Relaxed point defects in MgSb2Se4 (C2/m)

Each is one defect in a periodic cell, named by the atoms that it adds and removes. Nearby atoms may have rearranged, and its site needn't be the most stable one. Unless it was free, the lattice is the bulk crystal's, which may come from another functional.

Se in place of one Mg atom (Mg9Sb20Se41, charge +2), relaxed in r2SCAN+rVV10:
70
Lattice="-6.6583 9.9255 -0.0055 -6.6583 -9.9255 -0.0055 -6.5451 0 14.1513" pbc="T T T"
Mg -6.661 -5.958 -0.003
Mg -6.656 -1.988 0
Mg -13.316 0 -0.009
Mg -6.657 1.989 0.005
Mg -6.66 5.958 0.003
Se -4.836 -3.98 0.595
Se -11.487 -1.988 0.597
Se -4.849 -0.003 0.581
Se -11.487 1.986 0.596
Se -4.833 3.976 0.597
Sb -9.39 -3.978 1.848
Sb -2.724 -1.985 1.844
Sb -2.723 1.989 1.843
Sb -9.389 3.98 1.85
Sb -9.367 0.001 1.868
Se -7.631 -5.961 2.488
Se -7.611 -1.993 2.502
Se -14.285 0.001 2.462
Se -7.611 1.996 2.506
Se -7.632 5.964 2.494
Se -10.966 -1.991 4.529
Se -10.961 1.988 4.527
Se -11.03 -5.908 4.56
Se -4.274 -0.003 4.607
Se -11.039 5.904 4.55
Sb -12.692 -3.932 5.303
Sb -6.074 -2.013 5.321
Sb -12.628 0.003 5.254
Sb -6.069 2.03 5.329
Sb -12.685 3.934 5.297
Se -14.908 1.978 6.321
Se -8.242 7.914 6.317
Se -8.178 -3.935 6.364
Se -8.189 -0.001 6.393
Se -8.166 3.936 6.356
Mg -9.946 -5.915 7.058
Mg -9.95 -1.972 7.068
Se -3.296 -0.004 7.063
Mg -9.949 1.973 7.067
Mg -9.957 5.913 7.052
Se -11.708 0.001 7.746
Se -11.719 -3.939 7.771
Se -4.977 -1.97 7.806
Se -4.987 2.002 7.814
Se -11.707 3.939 7.765
Sb -7.213 -3.935 8.836
Sb -13.833 -2.021 8.794
Sb -13.828 2.001 8.798
Sb -7.204 3.931 8.828
Sb -7.265 -0.002 8.88
Se -15.624 0.002 9.518
Se -8.86 -5.903 9.564
Se -8.932 -1.987 9.604
Se -8.926 1.99 9.603
Se -8.867 5.908 9.556
Se -12.257 -1.993 11.647
Se -12.229 -5.967 11.662
Se -5.575 -0.001 11.684
Se -12.256 1.991 11.653
Se -12.231 5.963 11.667
Sb -10.482 -3.971 12.304
Sb -17.135 -1.985 12.309
Sb -10.499 -0.001 12.287
Sb -17.133 1.98 12.309
Sb -10.481 3.97 12.305
Se -15.022 -3.971 13.562
Se -8.371 -1.983 13.556
Se -15.007 0.003 13.58
Se -8.372 1.986 13.554
Se -15.02 3.977 13.565

Se in place of one Mg atom (Mg9Sb20Se41, charge -2), loosely relaxed in r2SCAN+rVV10:
70
Lattice="-6.6583 9.9255 -0.0055 -6.6583 -9.9255 -0.0055 -6.5451 0 14.1513" pbc="T T T"
Mg -6.61 -6.135 0.045
Mg -6.619 6.044 0.045
Mg -6.636 -2.042 0.129
Mg -6.631 1.938 0.123
Se -11.375 -2.005 0.583
Se -11.346 1.924 0.569
Se -4.897 -4.094 0.691
Se -4.863 -0.054 0.742
Se -4.909 4.002 0.694
Sb -9.469 -3.985 1.851
Sb -9.429 -0.054 1.879
Sb -9.462 3.886 1.857
Sb -2.709 -2.011 2.016
Sb -2.728 1.917 2.075
Se -14.262 -0.038 2.431
Se -7.627 -6.042 2.532
Se -7.612 5.954 2.535
Se -7.677 -2.059 2.561
Se -7.675 1.96 2.556
Se -11.062 -1.964 4.489
Se -11.065 2.045 4.472
Se -11.015 -5.919 4.561
Se -4.375 0.032 4.631
Se -11.023 5.996 4.557
Sb -12.775 0.032 5.234
Sb -12.708 -3.978 5.287
Sb -12.717 4.05 5.281
Sb -6.098 -1.908 5.409
Sb -6.093 1.973 5.412
Se -8.241 0.043 6.278
Se -8.235 -3.94 6.396
Se -14.867 -1.934 6.399
Se -14.871 2.016 6.401
Se -8.232 4.025 6.386
Mg -9.969 2.006 6.936
Mg -9.96 -1.923 6.972
Mg -9.962 -9.886 7.144
Mg -9.982 -5.943 7.083
Mg -9.986 6.027 7.073
Se -11.706 0.042 7.683
Se -11.709 4.042 7.743
Se -11.697 -3.956 7.752
Se -5.031 -1.948 7.815
Se -5.031 2.031 7.825
Sb -7.241 -3.892 8.848
Sb -13.777 -1.987 8.804
Sb -13.775 2.059 8.803
Sb -7.258 3.974 8.84
Sb -7.412 0.062 9.129
Se -9.097 -1.978 9.535
Se -9.138 2.072 9.489
Se -8.881 -5.922 9.597
Se -15.392 0.033 9.587
Se -8.893 6.003 9.589
Se -18.061 -0.049 11.108
Se -12.161 -6.087 11.72
Se -12.198 6.009 11.714
Se -12.233 -2.045 11.794
Se -6.955 0.219 11.806
Se -12.237 1.93 11.793
Sb -16.857 2.127 12.336
Sb -16.902 -2.224 12.353
Sb -10.395 -3.948 12.463
Sb -10.47 -0.074 12.469
Sb -10.417 3.828 12.468
Se -14.928 -4.108 13.636
Se -14.925 -0.042 13.646
Se -14.926 4.028 13.636
Se -8.537 -2.084 13.676
Se -8.58 2.023 13.717

Se in place of one Mg atom (Mg9Sb20Se41, charge +1, atomic moments summing to 0.7 μB), relaxed in r2SCAN+rVV10:
70
Lattice="-6.6583 9.9255 -0.0055 -6.6583 -9.9255 -0.0055 -6.5451 0 14.1513" pbc="T T T"
Mg -6.665 -5.957 0.012
Mg -0.006 0.001 -0.001
Mg -6.661 1.986 -0.003
Se -4.84 -3.971 0.592
Se -11.495 -1.99 0.58
Se -4.856 -0.005 0.583
Se -11.499 1.986 0.587
Se -4.848 3.975 0.582
Sb -9.398 -3.969 1.847
Sb -2.729 -1.993 1.849
Sb -9.383 0 1.849
Sb -9.396 3.974 1.842
Sb -2.734 1.982 1.851
Se -7.647 -5.965 2.497
Se -7.63 -1.988 2.481
Se -14.291 0.004 2.462
Se -7.629 1.992 2.488
Se -7.629 5.957 2.466
Se -10.955 -1.997 4.534
Se -10.972 1.986 4.54
Se -11.028 -5.927 4.557
Se -4.267 -0.023 4.639
Se -10.946 6.003 4.567
Sb -12.674 -3.943 5.311
Sb -12.632 0.017 5.281
Sb -6.047 1.992 5.343
Sb -12.696 3.944 5.331
Sb -6.03 -2.054 5.352
Se -14.701 2.139 6.266
Se -8.212 -3.968 6.37
Se -8.196 0.01 6.398
Se -8.166 3.945 6.367
Se -8.279 7.938 6.358
Mg -9.92 -5.933 7.057
Mg -9.943 -1.972 7.066
Se -3.284 -0.001 7.073
Mg -9.939 1.971 7.075
Mg -9.964 5.932 7.082
Se -11.684 -0.011 7.744
Se -11.715 -3.946 7.774
Se -4.943 1.985 7.787
Se -11.669 3.967 7.773
Se -5.18 -2.14 7.876
Sb -7.184 -3.945 8.812
Sb -13.836 -1.987 8.797
Sb -13.852 2.051 8.79
Sb -7.206 3.941 8.83
Sb -7.248 -0.018 8.862
Se -15.616 0.023 9.501
Se -8.936 -6.006 9.572
Se -8.909 -1.986 9.601
Se -8.925 1.996 9.606
Se -8.852 5.927 9.58
Se -12.227 5.966 11.643
Se -12.245 -5.957 11.674
Se -12.249 -1.991 11.651
Se -5.582 -0.004 11.676
Se -12.246 1.989 11.659
Sb -10.482 -3.971 12.298
Sb -17.14 -1.981 12.289
Sb -10.496 0 12.29
Sb -17.144 1.994 12.289
Sb -10.478 3.97 12.293
Se -15.036 3.972 13.548
Se -15.028 -3.975 13.558
Se -8.375 -1.985 13.552
Se -15.019 0.006 13.558
Se -8.38 1.99 13.559
Mg -13.214 -1.985 14.143
Mg -13.21 5.957 14.128

Se in place of one Mg atom (Mg9Sb20Se41, charge -1, atomic moments summing to 0.6 μB), loosely relaxed in r2SCAN+rVV10:
70
Lattice="-6.6583 9.9255 -0.0055 -6.6583 -9.9255 -0.0055 -6.5451 0 14.1513" pbc="T T T"
Mg -6.608 -6.09 0.01
Mg -6.608 6.051 0.019
Mg -6.638 -2.011 0.103
Mg -6.636 1.972 0.105
Se -4.908 -4.05 0.638
Se -11.37 -2 0.565
Se -11.359 1.967 0.572
Se -4.897 4.006 0.637
Se -4.872 -0.023 0.674
Sb -9.485 -3.962 1.822
Sb -9.487 3.919 1.82
Sb -9.44 -0.025 1.86
Sb -2.655 -1.956 1.985
Sb -2.661 1.92 1.967
Se -14.194 -0.016 2.365
Se -7.614 -6.015 2.48
Se -7.694 -2.034 2.526
Se -7.699 1.993 2.527
Se -7.605 5.983 2.492
Se -11.019 -1.972 4.53
Se -11.02 2.018 4.533
Se -11.009 -5.95 4.562
Se -4.336 0.024 4.61
Se -11.003 5.998 4.568
Sb -12.707 -3.969 5.297
Sb -12.744 0.021 5.259
Sb -12.702 4.018 5.301
Sb -6.034 -1.947 5.388
Sb -6.04 1.993 5.386
Se -8.23 -3.955 6.412
Se -14.869 -1.961 6.387
Se -14.868 2.006 6.383
Se -8.226 3.998 6.415
Se -8.205 0.021 6.526
Mg -9.974 -1.963 7.043
Mg -9.957 -9.903 7.123
Mg -9.973 -5.96 7.095
Mg -9.97 2.01 7.052
Mg -9.97 6.007 7.102
Se -11.714 0.028 7.719
Se -11.708 -3.975 7.759
Se -5.036 -1.956 7.818
Se -5.035 2.007 7.816
Se -11.705 4.024 7.76
Sb -13.806 -1.989 8.806
Sb -13.809 2.027 8.804
Sb -7.243 -3.94 8.861
Sb -7.225 3.975 8.86
Sb -7.405 0.009 9.083
Se -8.895 -5.948 9.613
Se -9.066 -2.027 9.613
Se -15.445 0.022 9.587
Se -9.048 2.06 9.623
Se -8.884 5.987 9.615
Se -18.199 -0.008 11.175
Se -12.178 -6.086 11.685
Se -12.298 -2.018 11.74
Se -12.296 1.973 11.741
Se -12.182 6.041 11.69
Sb -16.864 -2.167 12.347
Sb -16.859 2.118 12.349
Sb -10.485 -3.945 12.377
Se -6.9 -0.052 12.396
Sb -10.545 -0.026 12.378
Sb -10.478 3.893 12.373
Se -14.965 -4.066 13.588
Se -8.569 -2.107 13.589
Se -14.952 -0.016 13.618
Se -8.553 2.061 13.578
Se -14.957 4.039 13.593

Se in place of one Sb atom (Mg10Sb19Se41, charge +1), loosely relaxed in r2SCAN+rVV10:
70
Lattice="-6.6583 9.9255 -0.0055 -6.6583 -9.9255 -0.0055 -6.5451 0 14.1513" pbc="T T T"
Mg -6.653 -5.95 -0.004
Mg -6.657 -1.98 0.019
Mg -13.313 -0.002 0.034
Mg -6.656 1.977 0.02
Mg -6.655 5.947 -0.004
Se -4.83 -3.972 0.605
Se -11.495 -1.996 0.581
Se -4.83 -0.004 0.632
Se -11.494 1.988 0.58
Se -4.831 3.967 0.605
Sb -9.397 -3.983 1.839
Sb -9.403 -0.004 1.82
Sb -9.396 3.982 1.841
Sb -2.696 -1.97 1.901
Sb -2.696 1.968 1.901
Se -7.623 -5.942 2.485
Se -7.66 -1.981 2.495
Se -7.662 1.978 2.497
Se -7.624 5.941 2.486
Se -14.244 0.001 2.551
Se -10.982 -5.914 4.526
Se -11.051 -1.85 4.544
Se -4.287 0.003 4.533
Se -11.075 1.842 4.543
Se -10.982 5.924 4.523
Sb -12.734 -3.971 5.335
Sb -5.976 -1.977 5.28
Sb -5.979 1.985 5.286
Sb -12.745 3.993 5.337
Se -12.483 0.003 5.412
Se -8.178 -4 6.33
Se -14.791 1.947 6.347
Se -8.174 3.998 6.335
Se -14.799 -1.95 6.353
Se -8.176 -0.001 6.352
Mg -9.939 -5.959 7.034
Mg -9.888 -2.007 7.047
Mg -9.881 2.012 7.046
Mg -9.935 5.967 7.03
Mg -3.266 0.002 7.057
Se -11.666 -3.957 7.744
Se -5.004 -1.982 7.738
Se -11.669 0.009 7.655
Se -4.998 1.992 7.74
Se -11.659 3.963 7.738
Sb -7.192 -3.969 8.803
Sb -13.903 -1.994 8.832
Sb -7.189 0.003 8.806
Sb -13.903 1.992 8.831
Sb -7.194 3.96 8.808
Se -8.906 -5.957 9.567
Se -8.899 -1.985 9.561
Se -15.595 0.002 9.582
Se -8.908 1.983 9.566
Se -8.905 5.956 9.565
Se -12.235 -5.947 11.661
Se -12.219 -1.975 11.69
Se -5.591 -0.001 11.689
Se -12.222 1.969 11.689
Se -12.235 5.942 11.66
Sb -10.479 -3.964 12.31
Sb -17.144 -1.983 12.285
Sb -10.453 -0.001 12.349
Sb -17.142 1.981 12.284
Sb -10.479 3.957 12.31
Se -15.019 0.002 13.541
Se -15.022 -3.967 13.557
Se -8.357 -1.977 13.599
Se -8.357 1.979 13.598
Se -15.022 3.967 13.56

Mg in place of one Se atom (Mg11Sb20Se39, charge +2), relaxed in r2SCAN+rVV10:
70
Lattice="-6.6583 9.9255 -0.0055 -6.6583 -9.9255 -0.0055 -6.5451 0 14.1513" pbc="T T T"
Mg -0.081 -0.005 -0.001
Se -4.914 -3.976 0.515
Se -4.957 0.003 0.482
Se -4.913 3.949 0.513
Se -11.6 -1.974 0.604
Se -11.601 1.973 0.604
Sb -2.924 -2.093 1.708
Sb -9.437 -3.925 1.836
Sb -2.938 2.089 1.756
Sb -9.448 3.942 1.825
Sb -9.419 -0.002 1.882
Se -7.753 -5.965 2.446
Se -7.743 5.977 2.423
Se -7.67 -1.995 2.489
Se -7.661 2.007 2.474
Se -1.235 -0.018 2.586
Se -11.036 -5.915 4.544
Se -10.892 -1.984 4.526
Se -10.907 2.006 4.537
Se -10.893 5.923 4.532
Mg -2.642 -0.258 4.759
Sb -5.44 -1.689 5.123
Sb -12.636 -3.889 5.286
Sb -12.503 0.032 5.297
Sb -12.666 4.023 5.312
Sb -6.086 2.106 5.433
Se -8.409 -8.139 6.331
Se -8.141 -4.018 6.327
Se -8.04 3.829 6.315
Se -14.873 -1.981 6.431
Se -8.143 -0.006 6.36
Mg -9.873 -5.956 7.018
Mg -9.846 -2.009 7.04
Mg -9.875 1.935 7.061
Mg -9.926 5.991 7.085
Se -11.643 -3.959 7.728
Se -4.984 -1.968 7.706
Se -11.59 3.955 7.716
Mg -16.592 -0.004 7.757
Se -11.613 -0.029 7.761
Se -5.023 2.013 7.825
Sb -7.191 -3.977 8.768
Sb -7.232 -0.032 8.816
Sb -13.68 -2.043 8.9
Sb -13.769 1.969 8.855
Sb -7.123 3.919 8.879
Se -8.828 -6.002 9.575
Se -8.899 -2.03 9.576
Se -8.862 1.99 9.609
Se -8.815 5.929 9.555
Se -15.262 -0.008 9.937
Se -12.31 -5.983 11.645
Se -12.309 -2.018 11.624
Se -12.325 2.018 11.56
Se -12.29 5.971 11.641
Se -5.635 -0.006 11.67
Sb -10.54 -4.025 12.22
Sb -10.554 0.005 12.203
Sb -10.541 4.019 12.216
Sb -17.208 -1.971 12.322
Sb -17.195 1.949 12.324
Se -15.111 -3.981 13.523
Se -8.441 -1.959 13.484
Se -8.448 1.951 13.537
Se -15.108 3.972 13.519
Se -15.128 0.015 13.562
Mg -13.299 -5.982 14.129
Mg -13.318 -1.99 14.123
Mg -13.306 1.99 14.085
Mg -13.283 5.97 14.114

Mg in place of one Se atom (Mg11Sb20Se39, charge +4), loosely relaxed in r2SCAN+rVV10:
70
Lattice="-6.6583 9.9255 -0.0055 -6.6583 -9.9255 -0.0055 -6.5451 0 14.1513" pbc="T T T"
Se -5.002 -0.015 0.416
Se -4.955 -3.984 0.468
Se -11.64 -1.994 0.545
Se -11.641 1.96 0.549
Se -4.96 3.956 0.466
Sb -3.008 -2.117 1.694
Sb -3.008 2.087 1.698
Sb -9.475 -3.96 1.785
Sb -9.444 -0.01 1.834
Sb -9.476 3.938 1.781
Se -7.812 -5.991 2.437
Se -7.687 -2.018 2.423
Se -1.244 -0.009 2.377
Se -7.688 1.998 2.415
Se -7.81 5.967 2.436
Se -11.05 -5.856 4.573
Se -10.708 -2 4.596
Se -10.693 2.032 4.611
Se -11.062 5.889 4.552
Mg -14.878 0.014 4.818
Sb -12.606 -3.842 5.306
Sb -12.134 0.02 5.335
Sb -12.605 3.883 5.3
Sb -6.178 -2.136 5.428
Sb -6.175 2.181 5.432
Se -7.989 -3.854 6.283
Se -7.996 3.89 6.306
Se -8.413 -7.967 6.398
Se -8.146 0.01 6.432
Se -8.389 7.989 6.396
Mg -10.038 -5.99 7.096
Mg -10.031 6.022 7.075
Mg -9.798 -1.981 7.207
Mg -9.803 2.012 7.216
Mg -16.576 0.019 7.646
Se -11.591 -3.9 7.749
Se -11.593 3.946 7.744
Se -5.043 -1.945 7.814
Se -11.553 0.017 7.845
Se -5.061 1.981 7.82
Sb -7.062 -3.951 8.945
Sb -13.752 -1.974 8.911
Sb -7.162 0.005 8.91
Sb -13.749 1.983 8.901
Sb -7.069 3.974 8.957
Se -8.811 -5.935 9.527
Se -8.828 5.96 9.525
Se -8.799 -2.032 9.686
Se -8.794 2.052 9.691
Se -15.328 0.015 9.905
Se -12.362 -2.027 11.539
Se -12.358 2.003 11.537
Se -12.352 -5.995 11.647
Se -5.647 -0.015 11.621
Se -12.357 5.966 11.638
Sb -10.561 -4.022 12.181
Sb -10.568 -0.017 12.16
Sb -10.562 3.99 12.18
Sb -17.213 -1.974 12.282
Sb -17.212 1.94 12.288
Se -15.145 -3.991 13.482
Se -8.532 -1.97 13.469
Se -15.174 -0.012 13.516
Se -8.538 1.949 13.472
Se -15.15 3.97 13.475
Mg -13.343 -2.012 14.046
Mg -13.344 1.984 14.041
Mg -13.36 -6.007 14.126
Mg -6.646 -0.016 14.068
Mg -13.359 5.977 14.123

Mg in place of one Se atom (Mg11Sb20Se39, charge -2), loosely relaxed in r2SCAN+rVV10:
70
Lattice="-6.6583 9.9255 -0.0055 -6.6583 -9.9255 -0.0055 -6.5451 0 14.1513" pbc="T T T"
Mg -6.75 -5.958 0.017
Mg -6.735 -1.96 0.017
Mg -6.74 6.032 0.03
Se -4.865 -3.915 0.589
Se -11.589 -1.919 0.56
Se -4.828 0.036 0.58
Se -11.584 2.015 0.609
Se -4.909 3.98 0.597
Sb -2.971 -1.881 1.77
Sb -9.357 -3.889 1.884
Sb -9.311 0.011 1.915
Sb -2.994 2.007 1.86
Sb -9.463 4.086 1.932
Se -7.723 -9.863 2.345
Se -7.745 -5.936 2.486
Se -7.634 2.05 2.461
Se -7.734 6.032 2.478
Se -7.569 -1.961 2.571
Sb -4.607 -0.396 4.287
Se -10.907 -2.117 4.504
Se -10.866 1.87 4.516
Se -11.029 5.762 4.481
Se -11.061 -5.954 4.561
Mg -15.208 -0.047 4.789
Sb -6.04 1.831 5.219
Sb -12.68 3.995 5.248
Sb -12.322 -0.096 5.299
Sb -12.75 -4.097 5.366
Se -8.187 -4.136 6.345
Se -8.215 -0.091 6.317
Se -8.271 4.014 6.43
Se -8.413 -8.051 6.465
Se -8.445 7.881 6.487
Mg -9.844 -2.119 7.034
Mg -10.161 5.889 7.007
Mg -9.995 -5.986 7.105
Mg -9.869 1.875 7.077
Mg -3.559 -0.133 7.388
Se -11.737 3.831 7.727
Se -11.709 -4.007 7.77
Se -11.632 -0.133 7.763
Se -5.163 1.921 7.753
Se -11.784 7.79 8.233
Sb -7.138 -4.003 8.747
Sb -7.16 -0.184 8.697
Sb -13.958 -2.092 8.901
Sb -13.952 1.898 8.889
Sb -7.307 3.876 8.864
Se -8.986 -6.159 9.617
Se -8.907 -2.118 9.561
Se -8.956 1.954 9.593
Se -9.007 5.906 9.604
Se -15.589 -0.108 9.738
Se -5.608 0.078 11.606
Se -12.263 -5.908 11.707
Se -12.25 -1.946 11.682
Se -12.271 2.023 11.664
Se -12.334 5.965 11.706
Sb -17.259 -1.955 12.245
Sb -10.422 0.052 12.246
Sb -10.479 -3.921 12.275
Sb -17.175 2.059 12.326
Sb -10.529 3.999 12.292
Se -8.424 -1.907 13.464
Se -8.453 2.004 13.513
Se -15.054 -3.927 13.564
Se -15.031 0.025 13.579
Se -15.106 4.046 13.585
Mg -6.57 0.071 14.047
Mg -13.314 2.073 14.109

Mg in place of one Se atom (Mg11Sb20Se39, charge -4), relaxed in r2SCAN+rVV10:
70
Lattice="-6.6583 9.9255 -0.0055 -6.6583 -9.9255 -0.0055 -6.5451 0 14.1513" pbc="T T T"
Mg -6.823 6.063 0.019
Mg -6.74 -1.941 0.058
Mg -6.765 2.073 0.057
Se -4.922 -3.912 0.647
Se -11.668 -1.908 0.579
Se -11.656 1.996 0.598
Se -4.937 4.033 0.628
Se -4.879 0.073 0.652
Sb -9.432 -3.853 1.88
Sb -9.392 0.068 1.912
Sb -9.461 4.048 1.928
Sb -2.938 2.129 1.956
Sb -3.144 -1.834 2.071
Se -7.832 -9.812 2.459
Se -7.728 -5.86 2.49
Se -7.774 6.012 2.504
Se -7.657 -1.923 2.6
Se -7.711 2.051 2.605
Sb -4.927 1.4 4.406
Se -10.859 -5.528 4.453
Se -10.988 -1.999 4.504
Sb -4.753 -1.463 4.49
Se -11.052 1.87 4.522
Se -10.84 5.42 4.49
Mg -8.909 9.896 4.821
Sb -12.698 -4.003 5.291
Sb -12.521 -0.084 5.347
Sb -12.724 3.924 5.338
Se -8.265 -0.08 6.18
Se -8.184 -4.039 6.377
Se -8.213 3.932 6.366
Se -14.983 1.871 6.484
Se -8.526 7.96 6.614
Mg -9.985 -5.98 6.997
Mg -9.868 -2.017 7.005
Mg -9.877 1.885 6.998
Se -5.082 1.788 7.148
Mg -10.056 5.802 7.08
Se -11.717 -3.966 7.764
Se -11.704 -0.101 7.792
Se -11.734 3.826 7.792
Mg -10.153 9.762 7.783
Se -11.803 7.71 8.09
Sb -7.164 -0.062 8.493
Sb -7.207 3.783 8.738
Sb -7.162 -3.914 8.78
Sb -13.813 -2.122 8.925
Sb -13.969 1.973 8.973
Se -8.863 -1.956 9.491
Se -8.928 1.906 9.507
Se -9.128 -6.179 9.573
Se -8.818 5.763 9.624
Se -15.438 -0.104 9.965
Se -5.621 0.079 11.57
Se -12.268 -5.875 11.702
Se -12.191 -1.923 11.736
Se -12.276 2.034 11.737
Se -12.314 5.985 11.708
Sb -17.283 -1.947 12.286
Sb -17.228 2.078 12.311
Sb -10.546 3.96 12.323
Sb -10.433 -3.87 12.374
Sb -10.299 -0.007 12.39
Se -8.386 -1.888 13.269
Se -8.422 2.048 13.46
Se -15.059 -3.892 13.56
Se -15.042 0.051 13.619
Se -15.082 4.024 13.568
Mg -6.681 0.051 14.009
Mg -13.304 -5.923 14.141

Mg in place of one Se atom (Mg11Sb20Se39, charge +3, atomic moments summing to 0.4 μB), loosely relaxed in r2SCAN+rVV10:
70
Lattice="-6.6583 9.9255 -0.0055 -6.6583 -9.9255 -0.0055 -6.5451 0 14.1513" pbc="T T T"
Se -4.911 -3.957 0.494
Se -4.96 0 0.456
Se -4.918 3.959 0.49
Se -11.604 -1.967 0.561
Se -11.602 1.97 0.566
Sb -2.951 -2.079 1.696
Sb -2.946 2.088 1.702
Sb -9.445 -3.942 1.802
Sb -9.428 0.004 1.85
Sb -9.447 3.951 1.809
Se -7.759 -5.972 2.419
Se -1.18 0.007 2.411
Se -7.761 5.985 2.424
Se -7.669 -2.004 2.455
Se -7.666 2.009 2.453
Se -11.049 -5.946 4.567
Se -10.796 -2.028 4.565
Se -10.785 2.001 4.575
Se -11.075 5.918 4.552
Mg -15.094 -0.014 4.814
Sb -12.65 -3.943 5.308
Sb -12.256 -0.009 5.306
Sb -12.661 3.912 5.309
Sb -6.053 -1.982 5.372
Sb -6.051 1.96 5.372
Se -8.046 -3.917 6.314
Se -8.053 3.882 6.328
Se -8.388 -7.996 6.423
Se -8.168 -0.016 6.41
Se -8.361 7.961 6.422
Mg -10.003 -5.99 7.082
Mg -9.846 -2.025 7.139
Mg -9.85 1.992 7.147
Mg -9.991 5.956 7.055
Se -11.63 -3.956 7.743
Mg -16.628 -0.013 7.67
Se -11.628 3.938 7.737
Se -5.048 -2.005 7.805
Se -11.58 -0.015 7.799
Se -5.07 1.971 7.812
Sb -7.136 -3.987 8.862
Sb -13.759 -2.026 8.914
Sb -7.206 -0.018 8.887
Sb -13.755 1.988 8.911
Sb -7.143 3.949 8.868
Se -8.845 -5.981 9.567
Se -8.855 -2.051 9.635
Se -8.854 2.009 9.643
Se -8.858 5.95 9.555
Se -15.327 -0.006 9.9
Se -12.304 -5.977 11.636
Se -12.33 -2.02 11.574
Se -5.611 0.005 11.617
Se -12.332 2.02 11.57
Se -12.313 5.985 11.631
Sb -10.539 -4.011 12.197
Sb -10.556 0.001 12.185
Sb -10.548 4.023 12.195
Sb -17.188 -1.967 12.288
Sb -17.187 1.977 12.292
Se -15.109 -3.972 13.499
Se -8.47 -1.961 13.471
Se -15.129 0.002 13.541
Se -8.476 1.971 13.472
Se -15.112 3.98 13.505
Mg -13.3 -5.979 14.109
Mg -13.311 -1.989 14.082
Mg -6.613 0.004 14.059
Mg -13.313 1.994 14.08
Mg -13.297 5.982 14.112

Mg in place of one Se atom (Mg11Sb20Se39, charge +1, atomic moments summing to 0.5 μB), loosely relaxed in r2SCAN+rVV10:
70
Lattice="-6.6583 9.9255 -0.0055 -6.6583 -9.9255 -0.0055 -6.5451 0 14.1513" pbc="T T T"
Mg -6.761 -1.99 0.002
Se -4.94 0.005 0.521
Se -4.904 3.945 0.526
Se -4.886 -3.972 0.561
Se -11.59 -1.976 0.603
Se -11.591 1.977 0.617
Sb -2.9 -2.078 1.737
Sb -9.448 -3.924 1.839
Sb -2.919 2.107 1.764
Sb -9.407 -0.009 1.896
Sb -9.426 3.941 1.863
Se -7.739 -5.949 2.443
Se -7.724 5.979 2.439
Se -7.685 -2.008 2.514
Se -7.641 1.982 2.489
Se -1.192 0.003 2.565
Se -11.036 -5.99 4.54
Se -10.952 -2.025 4.523
Se -10.926 2.004 4.525
Se -10.893 5.845 4.486
Mg -2.525 -0.214 4.779
Sb -5.194 -1.552 4.92
Sb -12.706 -4.011 5.318
Sb -12.499 -0.002 5.293
Sb -5.878 1.811 5.34
Sb -12.671 4.02 5.282
Se -8.188 -4.018 6.304
Se -8.421 -8.123 6.38
Se -8.222 0.034 6.356
Se -8.168 3.963 6.385
Se -14.845 -1.987 6.455
Mg -9.911 -5.952 7.023
Mg -9.872 -2.017 7.006
Mg -9.892 1.976 7.061
Mg -9.908 5.943 7.056
Se -4.998 -1.919 7.516
Se -11.675 -3.975 7.739
Se -11.674 3.954 7.725
Mg -16.63 0.03 7.775
Se -11.636 -0.016 7.759
Se -5.074 2.021 7.826
Sb -7.213 -3.957 8.723
Sb -7.278 -0.027 8.777
Sb -13.76 1.971 8.841
Sb -7.214 3.948 8.832
Sb -13.717 -2.044 8.912
Se -8.948 -2.032 9.549
Se -8.811 -5.972 9.569
Se -8.903 1.978 9.623
Se -8.88 5.989 9.598
Se -15.285 -0.004 9.941
Se -12.31 2.007 11.594
Se -12.294 5.964 11.649
Se -12.276 -5.963 11.666
Se -12.293 -2.021 11.665
Se -5.624 0.007 11.67
Sb -10.542 -0.004 12.233
Sb -10.535 4.016 12.225
Sb -10.519 -4.017 12.26
Sb -17.203 -1.974 12.316
Sb -17.187 1.964 12.338
Se -15.099 -3.972 13.534
Se -8.417 -1.95 13.503
Se -8.438 1.962 13.538
Se -15.089 3.971 13.547
Se -15.119 0.001 13.572
Mg -13.283 -5.977 14.13
Mg -6.61 0.003 14.146
Mg -13.303 1.983 14.105
Mg -13.28 5.975 14.12
